Relaxed crystal structures

Tl2Sc3Te6 (C2/m), relaxed in r2SCAN:
{"group": "C2/m", "cell": {"a": 7.252, "b": 12.566, "c": 8.414, "beta": 107.04}, "sites": [["Tl", "4g", 0, 0.165, 0], ["Sc", "2c", 0, 0, 0.5], ["Sc", "4h", 0, 0.3303, 0.5], ["Te", "4i", 0.2658, 0, 0.2973], ["Te", "8j", 0.2378, 0.1659, 0.7073]]}

Sc3AsTe2 (R-3m), relaxed in PBEsol:
{"group": "R-3m", "cell": {"a": 3.957, "c": 30.302}, "sites": [["As", "3a", 0, 0, 0], ["Te", "6c", 0, 0, 0.2254], ["Sc", "3b", 0, 0, 0.5], ["Sc", "6c", 0, 0, 0.3793]]}

Sc5SbTe5 (Cm), relaxed in r2SCAN:
{"group": "Cm", "cell": {"a": 21.647, "b": 4.164, "c": 6.815, "beta": 90.76}, "sites": [["Sc", "2a", 0.3333, 0, 0], ["Sc", "2a", 0.6655, 0, -0.0102], ["Sc", "2a", -0.0009, 0, 0.4924], ["Sc", "2a", 0.3342, 0, 0.4903], ["Sc", "2a", 0.6645, 0, 0.4826], ["Te", "2a", 0.1079, 0, 0.232], ["Te", "2a", 0.4443, 0, 0.2483], ["Sb", "2a", 0.7763, 0, 0.2418], ["Te", "2a", 0.8897, 0, 0.7495], ["Te", "2a", 0.5556, 0, 0.7337], ["Te", "2a", 0.2219, 0, 0.7394]]}
